Relaxed surfaces of Sr3TaO6 (P21/c)

Miller indices refer to the conventional cell with roughly a = 5.9 Å, b = 6.2 Å, c = 10.3 Å, beta = 124.7°. A slab's termination, or an adsorbate's site, needn't be the most stable one. Unless it was free, the lattice is the bulk crystal's, which may come from another functional.

A (11-3) slab (36 O, 18 Sr and 6 Ta atoms, net moment 2 μB), relaxed in RPBE with the first 22 atoms held:
60
Lattice="8.6579 0 0 0.3426 12.2306 0 0 0 24.4961" pbc="T T F"
O 8.148 1.909 10.704
O 5.4 7.302 10.746
O 8.813 8.36 11.037
O 5.031 4.48 11.161
O 4.398 10.49 11.366
O 2.81 6.296 11.531
Sr 2.471 8.932 12.102
Sr 6.655 9.158 12.09
Sr 0.203 0.026 12.248
Ta 4.532 0.026 12.248
Sr 0.374 6.141 12.248
Ta 4.703 6.141 12.248
O 6.803 11.683 12.241
O 2.603 0.598 12.255
Sr 2.751 3.124 12.406
Sr 6.935 3.349 12.394
O 6.597 5.986 12.965
O 5.008 1.792 13.13
O 4.375 7.802 13.335
O 0.593 3.922 13.459
O 4.006 4.979 13.75
O 1.258 10.373 13.792
O 0.448 1.344 8.235
O 4.604 6.559 8.335
O 8.78 7.465 8.361
O 7.057 3.434 8.457
O 2.178 3.567 8.618
O 7.183 9.807 8.93
Sr 6.932 5.967 9.063
Sr 2.194 6.192 9.11
O 2.304 9.038 9.105
Sr 4.754 8.953 9.093
Ta 0.085 2.931 9.213
Sr 4.696 3.088 9.255
Ta 0.342 9.112 9.332
Sr 7.366 12.217 9.391
Sr 2.303 0.129 9.56
O 2.265 2.77 9.906
O 0.716 11.017 10.106
O 0.155 4.752 10.166
O 4.732 0.817 10.283
O 4.675 11.464 14.213
O 0.594 7.529 14.33
O 8.691 1.264 14.39
O 7.141 9.512 14.59
Sr 7.103 12.153 14.936
Sr 2.04 0.064 15.105
Ta 0.406 3.169 15.164
Sr 4.71 9.193 15.241
Ta 0.664 9.351 15.283
O 7.102 3.244 15.391
Sr 4.652 3.328 15.404
Sr 7.213 6.089 15.386
Sr 2.475 6.314 15.433
O 2.224 2.475 15.566
O 7.229 8.714 15.878
O 2.35 8.847 16.039
O 0.627 4.816 16.135
O 4.802 5.723 16.161
O 8.959 10.938 16.262

A (11-3) slab with N added as an adsorbate (1 N, 36 O, 18 Sr and 6 Ta atoms, net moment 0.8 μB), relaxed in RPBE with the first 38 atoms held:
61
Lattice="8.6579 0 0 0.3426 12.2306 0 0 0 24.4961" pbc="T T F"
O 0.448 1.344 6.985
O 4.604 6.559 7.085
O 8.78 7.465 7.111
O 7.057 3.434 7.207
O 2.178 3.567 7.368
O 7.183 9.807 7.68
Sr 6.932 5.967 7.813
Sr 4.754 8.953 7.843
Sr 2.194 6.192 7.86
O 2.304 9.038 7.855
Ta 0.085 2.931 7.963
Sr 4.696 3.088 8.005
Ta 0.342 9.112 8.082
Sr 7.366 12.217 8.141
Sr 2.303 0.129 8.31
O 2.265 2.77 8.656
O 0.155 4.752 8.916
O 0.716 11.017 8.856
O 4.732 0.817 9.033
O 8.148 1.909 9.454
O 5.4 7.302 9.496
O 8.813 8.36 9.787
O 5.031 4.48 9.911
O 4.398 10.49 10.116
O 2.81 6.296 10.281
Sr 6.655 9.158 10.84
Sr 2.471 8.932 10.852
Sr 0.203 0.026 10.998
Ta 4.532 0.026 10.998
O 2.603 0.598 11.005
Sr 0.374 6.141 10.998
Ta 4.703 6.141 10.998
O 6.803 11.683 10.991
Sr 6.935 3.349 11.144
Sr 2.751 3.124 11.156
O 6.597 5.986 11.715
O 5.008 1.792 11.88
O 4.375 7.802 12.085
O 0.7 4.015 12.203
O 3.878 4.941 12.444
O 1.305 10.397 12.402
O 4.656 11.422 12.987
O 8.371 1.505 13.119
O 0.663 7.631 13.054
O 7.174 9.524 13.331
Sr 6.955 12.071 13.681
Sr 2.151 0.04 13.773
O 7.15 3.364 13.93
Ta 0.672 3.42 13.991
Ta 0.737 9.439 13.96
Sr 2.723 6.494 14.068
Sr 4.793 9.106 14.058
O 2.336 2.528 14.225
Sr 7.217 6.331 14.153
Sr 4.677 3.719 14.264
N 7.77 2.085 14.394
O 7.354 8.858 14.68
O 2.425 9.021 14.731
O 0.4 11.101 14.837
O 0.781 4.992 14.96
O 4.971 6.024 14.953

A (11-3) slab with N added as an adsorbate (1 N, 36 O, 18 Sr and 6 Ta atoms, net moment 0.9 μB), relaxed in RPBE with the first 38 atoms held:
61
Lattice="8.6579 0 0 0.3426 12.2306 0 0 0 24.4961" pbc="T T F"
O 0.448 1.344 6.985
O 4.604 6.559 7.085
O 8.78 7.465 7.111
O 7.057 3.434 7.207
O 2.178 3.567 7.368
O 7.183 9.807 7.68
Sr 6.932 5.967 7.813
Sr 4.754 8.953 7.843
Sr 2.194 6.192 7.86
O 2.304 9.038 7.855
Ta 0.085 2.931 7.963
Sr 4.696 3.088 8.005
Ta 0.342 9.112 8.082
Sr 7.366 12.217 8.141
Sr 2.303 0.129 8.31
O 2.265 2.77 8.656
O 0.155 4.752 8.916
O 0.716 11.017 8.856
O 4.732 0.817 9.033
O 8.148 1.909 9.454
O 5.4 7.302 9.496
O 8.813 8.36 9.787
O 5.031 4.48 9.911
O 4.398 10.49 10.116
O 2.81 6.296 10.281
Sr 6.655 9.158 10.84
Sr 2.471 8.932 10.852
Sr 0.203 0.026 10.998
Ta 4.532 0.026 10.998
O 2.603 0.598 11.005
Sr 0.374 6.141 10.998
Ta 4.703 6.141 10.998
O 6.803 11.683 10.991
Sr 6.935 3.349 11.144
Sr 2.751 3.124 11.156
O 6.597 5.986 11.715
O 5.008 1.792 11.88
O 4.375 7.802 12.085
O 0.603 4.003 12.272
O 3.932 4.926 12.449
O 1.203 10.327 12.387
O 4.686 11.423 12.944
O 0.593 7.525 13.148
O 8.617 1.372 13.221
O 7.128 9.476 13.373
Sr 6.968 12.062 13.624
Sr 2.511 12.171 13.774
Ta 0.288 3.124 13.921
Sr 2.687 6.46 13.961
Ta 0.682 9.407 13.984
Sr 7.132 6.363 14.072
Sr 4.795 8.928 14.214
O 2.601 2.392 14.258
O 7.222 3.715 14.364
Sr 4.682 3.925 14.444
O 7.341 8.847 14.737
O 2.39 9.017 14.707
O 4.908 6.373 14.919
O 0.35 11.054 14.863
O 1.572 4.357 15.008
N 1.783 2.901 15.369

A (11-3) slab with N added as an adsorbate (1 N, 36 O, 18 Sr and 6 Ta atoms, net moment 1 μB), relaxed in RPBE with the first 38 atoms held:
61
Lattice="8.6579 0 0 0.3426 12.2306 0 0 0 24.4961" pbc="T T F"
O 0.448 1.344 6.985
O 4.604 6.559 7.085
O 8.78 7.465 7.111
O 7.057 3.434 7.207
O 2.178 3.567 7.368
O 7.183 9.807 7.68
Sr 6.932 5.967 7.813
Sr 4.754 8.953 7.843
Sr 2.194 6.192 7.86
O 2.304 9.038 7.855
Ta 0.085 2.931 7.963
Sr 4.696 3.088 8.005
Ta 0.342 9.112 8.082
Sr 7.366 12.217 8.141
Sr 2.303 0.129 8.31
O 2.265 2.77 8.656
O 0.155 4.752 8.916
O 0.716 11.017 8.856
O 4.732 0.817 9.033
O 8.148 1.909 9.454
O 5.4 7.302 9.496
O 8.813 8.36 9.787
O 5.031 4.48 9.911
O 4.398 10.49 10.116
O 2.81 6.296 10.281
Sr 6.655 9.158 10.84
Sr 2.471 8.932 10.852
Sr 0.203 0.026 10.998
Ta 4.532 0.026 10.998
O 2.603 0.598 11.005
Sr 0.374 6.141 10.998
Ta 4.703 6.141 10.998
O 6.803 11.683 10.991
Sr 6.935 3.349 11.144
Sr 2.751 3.124 11.156
O 6.597 5.986 11.715
O 5.008 1.792 11.88
O 4.375 7.802 12.085
O 0.639 3.908 12.069
O 1.176 10.316 12.343
O 3.98 4.97 12.574
O 4.67 11.475 12.967
O 8.624 1.233 13.2
O 0.485 7.396 13.172
O 7.22 9.379 13.522
Sr 7.095 11.935 13.649
Sr 2.028 0.015 13.832
Ta 0.428 3.146 13.775
O 7.115 3.427 13.867
Ta 0.581 9.354 13.85
Sr 4.665 3.152 13.97
Sr 4.728 9.2 13.968
O 2.259 2.431 14.108
Sr 7.297 5.99 14.111
Sr 2.427 6.323 14.117
O 2.328 8.815 14.567
O 0.685 4.724 14.84
O 0.384 10.878 14.959
O 5.459 7.23 15.691
N 4.644 6.248 15.825
O 5.191 5.108 15.88

A (11-3) slab (36 O, 18 Sr and 6 Ta atoms, net moment 2 μB), relaxed in RPBE with the first 38 atoms held:
60
Lattice="8.6579 0 0 0.3426 12.2306 0 0 0 24.4961" pbc="T T F"
O 0.448 1.344 6.985
O 4.604 6.559 7.085
O 8.78 7.465 7.111
O 7.057 3.434 7.207
O 2.178 3.567 7.368
O 7.183 9.807 7.68
Sr 6.932 5.967 7.813
Sr 4.754 8.953 7.843
Sr 2.194 6.192 7.86
O 2.304 9.038 7.855
Ta 0.085 2.931 7.963
Sr 4.696 3.088 8.005
Ta 0.342 9.112 8.082
Sr 7.366 12.217 8.141
Sr 2.303 0.129 8.31
O 2.265 2.77 8.656
O 0.155 4.752 8.916
O 0.716 11.017 8.856
O 4.732 0.817 9.033
O 8.148 1.909 9.454
O 5.4 7.302 9.496
O 8.813 8.36 9.787
O 5.031 4.48 9.911
O 4.398 10.49 10.116
O 2.81 6.296 10.281
Sr 6.655 9.158 10.84
Sr 2.471 8.932 10.852
Sr 0.203 0.026 10.998
Ta 4.532 0.026 10.998
O 2.603 0.598 11.005
Sr 0.374 6.141 10.998
Ta 4.703 6.141 10.998
O 6.803 11.683 10.991
Sr 6.935 3.349 11.144
Sr 2.751 3.124 11.156
O 6.597 5.986 11.715
O 5.008 1.792 11.88
O 4.375 7.802 12.085
O 0.62 3.938 12.099
O 1.259 10.311 12.438
O 3.932 4.971 12.53
O 4.674 11.462 12.962
O 8.675 1.28 13.113
O 0.587 7.516 13.081
O 7.14 9.515 13.328
Sr 7.092 12.15 13.661
Sr 2.038 0.067 13.805
Ta 0.421 3.193 13.819
O 7.113 3.316 14.026
Sr 4.717 9.193 13.989
Ta 0.674 9.348 13.98
Sr 4.657 3.329 14.128
Sr 7.213 6.09 14.13
O 2.231 2.482 14.222
Sr 2.491 6.319 14.175
O 7.248 8.738 14.627
O 0.645 4.811 14.831
O 2.359 8.869 14.751
O 4.81 5.718 14.915
O 0.327 10.964 14.924

A (11-3) slab with C added as an adsorbate (1 C, 36 O, 18 Sr and 6 Ta atoms, net moment 1.9 μB), relaxed in RPBE with the first 38 atoms held:
61
Lattice="8.6579 0 0 0.3426 12.2306 0 0 0 24.4961" pbc="T T F"
O 0.448 1.344 6.985
O 4.604 6.559 7.085
O 8.78 7.465 7.111
O 7.057 3.434 7.207
O 2.178 3.567 7.368
O 7.183 9.807 7.68
Sr 6.932 5.967 7.813
Sr 4.754 8.953 7.843
Sr 2.194 6.192 7.86
O 2.304 9.038 7.855
Ta 0.085 2.931 7.963
Sr 4.696 3.088 8.005
Ta 0.342 9.112 8.082
Sr 7.366 12.217 8.141
Sr 2.303 0.129 8.31
O 2.265 2.77 8.656
O 0.155 4.752 8.916
O 0.716 11.017 8.856
O 4.732 0.817 9.033
O 8.148 1.909 9.454
O 5.4 7.302 9.496
O 8.813 8.36 9.787
O 5.031 4.48 9.911
O 4.398 10.49 10.116
O 2.81 6.296 10.281
Sr 6.655 9.158 10.84
Sr 2.471 8.932 10.852
Sr 0.203 0.026 10.998
Ta 4.532 0.026 10.998
O 2.603 0.598 11.005
Sr 0.374 6.141 10.998
Ta 4.703 6.141 10.998
O 6.803 11.683 10.991
Sr 6.935 3.349 11.144
Sr 2.751 3.124 11.156
O 6.597 5.986 11.715
O 5.008 1.792 11.88
O 4.375 7.802 12.085
O 0.619 3.912 12.069
O 1.193 10.32 12.36
O 3.979 4.966 12.564
O 4.677 11.46 12.975
O 0.55 7.416 13.127
O 8.587 1.269 13.195
O 7.244 9.323 13.6
Sr 7.099 11.935 13.656
Sr 2.021 0.049 13.827
Ta 0.404 3.184 13.788
O 7.091 3.486 13.934
Ta 0.614 9.358 13.873
Sr 4.647 3.181 13.995
Sr 7.316 6.099 14.046
Sr 4.732 9.186 13.984
O 2.227 2.458 14.12
Sr 2.479 6.311 14.12
O 2.337 8.799 14.624
O 0.676 4.788 14.81
O 0.414 10.906 14.95
O 5.397 7.084 15.681
O 4.334 5.084 16.016
C 4.93 6.122 16.344

A (11-3) slab with O added as an adsorbate (37 O, 18 Sr and 6 Ta atoms, net moment 2 μB), relaxed in RPBE with the first 38 atoms held:
61
Lattice="8.6579 0 0 0.3426 12.2306 0 0 0 24.4961" pbc="T T F"
O 0.448 1.344 6.985
O 4.604 6.559 7.085
O 8.78 7.465 7.111
O 7.057 3.434 7.207
O 2.178 3.567 7.368
O 7.183 9.807 7.68
Sr 6.932 5.967 7.813
Sr 4.754 8.953 7.843
Sr 2.194 6.192 7.86
O 2.304 9.038 7.855
Ta 0.085 2.931 7.963
Sr 4.696 3.088 8.005
Ta 0.342 9.112 8.082
Sr 7.366 12.217 8.141
Sr 2.303 0.129 8.31
O 2.265 2.77 8.656
O 0.155 4.752 8.916
O 0.716 11.017 8.856
O 4.732 0.817 9.033
O 8.148 1.909 9.454
O 5.4 7.302 9.496
O 8.813 8.36 9.787
O 5.031 4.48 9.911
O 4.398 10.49 10.116
O 2.81 6.296 10.281
Sr 6.655 9.158 10.84
Sr 2.471 8.932 10.852
Sr 0.203 0.026 10.998
Ta 4.532 0.026 10.998
O 2.603 0.598 11.005
Sr 0.374 6.141 10.998
Ta 4.703 6.141 10.998
O 6.803 11.683 10.991
Sr 6.935 3.349 11.144
Sr 2.751 3.124 11.156
O 6.597 5.986 11.715
O 5.008 1.792 11.88
O 4.375 7.802 12.085
O 0.622 3.933 12.074
O 1.247 10.312 12.422
O 3.959 4.952 12.522
O 4.678 11.478 12.97
O 8.639 1.295 13.133
O 0.6 7.495 13.11
O 7.159 9.521 13.301
Sr 7.096 12.108 13.66
Sr 2.036 0.06 13.799
Ta 0.429 3.202 13.793
Sr 4.657 3.231 13.992
O 7.119 3.412 13.974
Sr 4.73 9.194 14.008
Ta 0.679 9.359 13.978
Sr 7.32 6.113 14.125
Sr 2.545 6.339 14.14
O 2.245 2.473 14.152
O 7.274 8.771 14.61
O 2.368 8.899 14.726
O 0.699 4.813 14.808
O 0.348 10.977 14.921
O 5.018 6.693 15.299
O 4.616 5.418 15.526

A (11-3) slab with CO added as an adsorbate (1 C, 37 O, 18 Sr and 6 Ta atoms), relaxed in RPBE with the first 38 atoms held:
62
Lattice="8.6579 0 0 0.3426 12.2306 0 0 0 24.4961" pbc="T T F"
O 0.448 1.344 6.985
O 4.604 6.559 7.085
O 8.78 7.465 7.111
O 7.057 3.434 7.207
O 2.178 3.567 7.368
O 7.183 9.807 7.68
Sr 6.932 5.967 7.813
Sr 4.754 8.953 7.843
Sr 2.194 6.192 7.86
O 2.304 9.038 7.855
Ta 0.085 2.931 7.963
Sr 4.696 3.088 8.005
Ta 0.342 9.112 8.082
Sr 7.366 12.217 8.141
Sr 2.303 0.129 8.31
O 2.265 2.77 8.656
O 0.155 4.752 8.916
O 0.716 11.017 8.856
O 4.732 0.817 9.033
O 8.148 1.909 9.454
O 5.4 7.302 9.496
O 8.813 8.36 9.787
O 5.031 4.48 9.911
O 4.398 10.49 10.116
O 2.81 6.296 10.281
Sr 6.655 9.158 10.84
Sr 2.471 8.932 10.852
Sr 0.203 0.026 10.998
Ta 4.532 0.026 10.998
O 2.603 0.598 11.005
Sr 0.374 6.141 10.998
Ta 4.703 6.141 10.998
O 6.803 11.683 10.991
Sr 6.935 3.349 11.144
Sr 2.751 3.124 11.156
O 6.597 5.986 11.715
O 5.008 1.792 11.88
O 4.375 7.802 12.085
O 0.571 3.898 12.155
O 1.212 10.332 12.413
O 3.957 4.946 12.56
O 0.715 7.501 12.964
O 4.674 11.498 12.976
O 8.569 1.388 13.098
O 7.193 9.517 13.301
Sr 7.156 12.015 13.708
Sr 2.36 12.197 13.759
Ta 0.529 3.137 13.882
Sr 4.759 9.304 13.931
Sr 4.623 3.168 13.977
Sr 2.488 6.408 14.043
Ta 0.624 9.348 14.049
Sr 7.42 6.385 14.131
O 2.279 2.459 14.177
O 7.204 3.014 14.673
O 0.651 4.833 14.746
O 2.399 8.838 14.696
O 0.488 11.058 14.886
O 7.837 8.487 15.191
O 5.931 4.71 15.476
C 6.789 3.768 15.819
O 7.177 3.447 16.931

A (11-3) slab with CO added as an adsorbate (1 C, 37 O, 18 Sr and 6 Ta atoms, net moment 2 μB), relaxed in RPBE with the first 38 atoms held:
62
Lattice="8.6579 0 0 0.3426 12.2306 0 0 0 24.4961" pbc="T T F"
O 0.448 1.344 6.985
O 4.604 6.559 7.085
O 8.78 7.465 7.111
O 7.057 3.434 7.207
O 2.178 3.567 7.368
O 7.183 9.807 7.68
Sr 6.932 5.967 7.813
Sr 4.754 8.953 7.843
Sr 2.194 6.192 7.86
O 2.304 9.038 7.855
Ta 0.085 2.931 7.963
Sr 4.696 3.088 8.005
Ta 0.342 9.112 8.082
Sr 7.366 12.217 8.141
Sr 2.303 0.129 8.31
O 2.265 2.77 8.656
O 0.155 4.752 8.916
O 0.716 11.017 8.856
O 4.732 0.817 9.033
O 8.148 1.909 9.454
O 5.4 7.302 9.496
O 8.813 8.36 9.787
O 5.031 4.48 9.911
O 4.398 10.49 10.116
O 2.81 6.296 10.281
Sr 6.655 9.158 10.84
Sr 2.471 8.932 10.852
Sr 0.203 0.026 10.998
Ta 4.532 0.026 10.998
O 2.603 0.598 11.005
Sr 0.374 6.141 10.998
Ta 4.703 6.141 10.998
O 6.803 11.683 10.991
Sr 6.935 3.349 11.144
Sr 2.751 3.124 11.156
O 6.597 5.986 11.715
O 5.008 1.792 11.88
O 4.375 7.802 12.085
O 0.59 3.835 12.094
O 3.935 4.938 12.53
O 1.297 10.179 12.708
O 4.714 11.452 12.863
O 0.641 7.434 13.069
O 7.275 9.911 13.162
O 0.081 1.079 13.268
Sr 6.536 0.182 13.457
Ta 0.447 3.026 13.794
Sr 2.547 12.125 13.763
Ta 8.786 9.045 13.921
O 7.103 3.104 13.951
O 2.299 2.416 14.074
Sr 4.638 3.219 14.106
Sr 5.136 9.061 14.142
Sr 7.196 5.845 14.338
Sr 2.529 6.105 14.283
O 0.635 4.587 14.89
O 4.799 5.494 14.956
O 7.506 8.172 15.076
O 2.784 8.374 15.266
C 2.488 9.612 15.497
O 1.205 9.983 15.479
O 3.402 10.499 15.653

A (11-3) slab (36 O, 18 Sr and 6 Ta atoms), relaxed in RPBE with the first 38 atoms held:
60
Lattice="8.6579 0 0 0.3426 12.2306 0 0 0 24.4961" pbc="T T F"
O 0.448 1.344 6.985
O 4.604 6.559 7.085
O 8.78 7.465 7.111
O 7.057 3.434 7.207
O 2.178 3.567 7.368
O 7.183 9.807 7.68
Sr 6.932 5.967 7.813
Sr 4.754 8.953 7.843
Sr 2.194 6.192 7.86
O 2.304 9.038 7.855
Ta 0.085 2.931 7.963
Sr 4.696 3.088 8.005
Ta 0.342 9.112 8.082
Sr 7.366 12.217 8.141
Sr 2.303 0.129 8.31
O 2.265 2.77 8.656
O 0.155 4.752 8.916
O 0.716 11.017 8.856
O 4.732 0.817 9.033
O 8.148 1.909 9.454
O 5.4 7.302 9.496
O 8.813 8.36 9.787
O 5.031 4.48 9.911
O 4.398 10.49 10.116
O 2.81 6.296 10.281
Sr 6.655 9.158 10.84
Sr 2.471 8.932 10.852
Sr 0.203 0.026 10.998
Ta 4.532 0.026 10.998
O 2.603 0.598 11.005
Sr 0.374 6.141 10.998
Ta 4.703 6.141 10.998
O 6.803 11.683 10.991
Sr 6.935 3.349 11.144
Sr 2.751 3.124 11.156
O 6.597 5.986 11.715
O 5.008 1.792 11.88
O 4.375 7.802 12.085
O 0.63 3.929 12.14
O 1.188 10.328 12.425
O 3.966 4.952 12.566
O 0.713 7.495 12.961
O 4.668 11.492 12.981
O 8.541 1.404 13.146
O 7.188 9.515 13.298
Sr 7.135 11.999 13.663
Sr 2.336 12.187 13.775
Ta 0.542 3.175 13.859
Sr 4.765 9.293 13.923
Sr 4.638 3.131 13.985
Sr 2.507 6.421 13.99
Sr 7.454 6.269 14.142
Ta 0.596 9.331 14.053
O 2.267 2.419 14.186
O 7.11 3.223 14.303
O 2.384 8.837 14.703
O 0.747 4.813 14.803
O 0.453 11.033 14.912
O 6.406 4.242 15.176
O 7.802 8.433 15.18

A (110) slab (36 O, 18 Sr and 6 Ta atoms, net moment 1.9 μB), relaxed in r2SCAN with the first 20 atoms held:
60
Lattice="8.5207 0 0 4.0114 9.3954 0 0 0 26.2972" pbc="T T F"
O 9.334 7.363 11.509
Sr 2.684 2.643 11.944
Sr 6.789 2.699 12.153
O 6.259 9.167 12.253
O 4.152 7.374 12.59
O 4.901 4.193 12.808
O 8.326 5.1 12.787
Ta 4.359 9.344 12.797
Sr 8.619 9.344 12.797
O 9.075 1.919 13.004
O 6.968 0.126 13.341
Sr 6.438 6.594 13.441
Sr 10.543 6.65 13.65
O 3.893 1.93 14.086
O 2.703 4.404 14.615
Ta 4.578 3.697 14.702
Sr 8.838 3.697 14.702
O 8.332 7.74 14.681
O 4.835 9.048 14.723
O 6.452 2.989 14.788
O 6.278 2.121 8.344
O 4.241 8.423 8.407
Sr 6.67 4.66 8.597
Sr 2.14 4.362 8.687
O 4.391 0.03 8.755
O 4.25 7.107 8.775
O 9.049 6.104 8.992
Sr 8.552 1.579 9.077
O 4.433 3.936 9.068
Ta 4.546 1.878 9.156
O 2.523 1.988 9.153
Sr 10.355 8.191 9.509
Sr 6.399 8.489 9.918
O 8.235 3.731 10.114
O 6.771 6.11 10.641
O 8.286 0.186 10.836
Ta 8.708 5.591 10.949
O 4.866 1.681 10.967
O 10.585 4.898 11.006
Sr 4.359 5.633 11.02
O 5.212 5.446 15.402
Sr 6.962 0.706 15.696
Sr 2.691 0.876 15.826
O 10.644 7.34 16.211
O 8.671 5.441 16.366
Ta 8.693 7.621 16.537
O 4.234 3.057 16.62
Sr 4.548 7.509 16.586
O 9.461 2.561 16.684
O 4.87 0.06 17.021
Sr 2.456 4.724 17.113
O 6.88 7.495 17.092
Sr 6.555 4.773 17.42
O 0.072 0.152 17.811
O 8.871 5.863 17.778
Ta 8.937 1.872 18.332
O 4.414 4.584 18.561
Sr 4.562 2.086 18.74
O 7.259 2.67 18.69
O 2.028 2.073 19.23

A (11-3) slab (48 O, 24 Sr and 8 Ta atoms), relaxed in r2SCAN with the first 32 atoms held:
80
Lattice="8.5207 0 0 0.3173 12.0093 0 0 0 27.9618" pbc="T T F"
O 6.835 3.174 11.791
Sr 6.498 5.771 12.326
Sr 2.083 5.987 12.337
Ta 0.189 3.039 12.491
Sr 4.449 3.039 12.491
O 2.248 8.472 12.492
Ta 0.347 9.044 12.491
Sr 4.608 9.044 12.491
O 6.968 9.616 12.49
Sr 6.815 0.091 12.645
Sr 2.4 0.307 12.656
O 2.063 2.904 13.191
O 0.824 10.785 13.365
O 8.386 4.688 13.546
O 4.686 0.877 13.659
O 8.025 1.909 13.982
O 5.322 7.208 13.979
O 8.661 8.24 14.302
O 4.961 4.429 14.416
O 4.32 10.342 14.597
O 2.764 6.213 14.771
Sr 2.427 8.81 15.306
Sr 6.532 9.026 15.317
Sr 0.219 0.074 15.471
Ta 4.479 0.074 15.471
O 2.579 0.646 15.47
Sr 0.377 6.078 15.471
Ta 4.638 6.078 15.471
O 6.697 11.511 15.472
Sr 2.744 3.13 15.624
Sr 6.849 3.346 15.636
O 6.512 5.943 16.171
O 4.24 4.248 8.615
O 6.305 6.338 8.63
O 4.769 10.204 8.641
O 2.539 0.42 8.754
O 6.22 0.422 8.835
O 2.645 6.596 9.176
Sr 6.14 2.887 9.537
Sr 0.267 6.065 9.507
Ta 4.487 11.842 9.515
Sr 0.542 11.911 9.517
Sr 2.426 2.851 9.647
Ta 4.376 5.897 9.562
O 6.501 5.373 9.755
Sr 2.814 8.96 9.825
Sr 6.702 9.045 9.885
O 6.634 11.696 10.138
O 4.298 1.641 10.447
O 4.837 7.63 10.492
O 0.568 9.784 10.47
O 0.846 4.238 10.867
O 3.858 10.938 11.035
O 0.573 1.455 11.229
O 4.083 5.064 11.214
O 8.369 7.337 11.45
O 4.979 1.78 16.512
O 0.743 4.054 16.748
O 4.254 7.662 16.733
O 1.286 10.189 16.926
O 3.98 4.879 17.094
O 8.51 1.487 17.47
O 0.528 7.476 17.514
O 4.576 11.343 17.492
O 7.031 9.43 17.824
Sr 6.645 0.072 18.077
Sr 2.013 0.157 18.137
O 6.847 3.745 18.206
Sr 2.4 6.267 18.315
Ta 0.45 3.22 18.4
Sr 7.207 6.23 18.425
Sr 4.602 9.215 18.445
Ta 0.657 9.285 18.447
Sr 4.56 3.053 18.455
O 2.181 2.521 18.786
O 7.128 8.696 19.127
O 2.288 8.697 19.208
O 7.043 2.78 19.332
O 0.586 4.869 19.347
O 0.375 10.922 19.321

A (001) slab (48 O, 24 Sr and 8 Ta atoms, net moment 6 μB), relaxed in r2SCAN with the first 42 atoms held:
80
Lattice="6.1571 0 0 0 11.7801 0 0 0 32.2154" pbc="T T F"
O 4.531 0.881 11.904
O 4.531 6.771 11.904
O 1.091 1.478 12.097
O 1.091 7.368 12.097
Sr 3.079 2.814 12.499
Ta 0 5.76 12.499
Sr 3.079 8.705 12.499
Ta 0 11.65 12.499
O 5.066 4.151 12.9
O 5.066 10.041 12.9
O 1.626 4.748 13.093
O 1.626 10.638 13.093
O 5.826 0.514 14.354
O 5.826 6.404 14.354
Sr 0.329 2.905 14.529
Sr 0.329 8.795 14.529
Sr 3.408 5.626 14.672
Sr 3.408 11.516 14.672
O 2.748 2.126 14.847
O 2.748 8.016 14.847
O 4.705 3.782 16.108
O 4.705 9.672 16.108
O 1.987 4.379 16.301
O 1.987 10.269 16.301
Ta 3.079 2.771 16.702
Sr 0 5.716 16.702
Ta 3.079 8.661 16.702
Sr 0 11.606 16.702
O 4.17 1.163 17.104
O 4.17 7.053 17.104
O 1.452 1.76 17.297
O 1.452 7.65 17.297
O 3.409 3.416 18.558
O 3.409 9.306 18.558
Sr 2.749 5.806 18.733
Sr 2.749 11.696 18.733
Sr 5.828 2.637 18.876
Sr 5.828 8.527 18.876
O 0.331 5.028 19.05
O 0.331 10.918 19.05
O 4.531 0.794 20.312
O 4.531 6.684 20.312
O 4.334 4.041 7.475
O 2.246 10.314 7.733
O 2.05 4.562 8.127
Sr 6.052 5.803 8.147
Sr 0.149 0.014 8.201
O 4.469 7.889 8.174
Ta 3.109 2.968 8.579
Ta 2.891 8.809 8.587
O 4.418 1.524 8.67
O 1.588 1.797 8.816
O 1.501 7.627 8.971
O 3.413 9.494 10.224
O 3.476 3.565 10.283
Sr 2.769 0.085 10.443
O 0.234 5.186 10.542
Sr 2.61 5.84 10.512
O 0.328 11.054 10.52
Sr 5.898 2.735 10.551
Sr 5.855 8.654 10.599
O 1.118 1.372 20.656
O 1.146 7.254 20.688
Sr 3.039 8.7 20.74
Sr 3.079 2.752 20.793
Ta 0.033 5.623 20.905
Ta 6.156 11.511 20.892
O 5.004 9.926 21.282
O 4.995 4.066 21.39
O 1.595 4.566 21.538
O 1.57 10.455 21.57
Sr 3.449 5.761 22.524
Sr 0.304 2.641 22.693
Sr 0.202 8.579 22.719
Sr 3.428 11.547 22.713
O 5.74 0.367 22.766
O 5.758 6.285 22.772
O 2.66 2.041 23.248
O 2.772 8.119 23.432
O 3.738 9.017 23.674
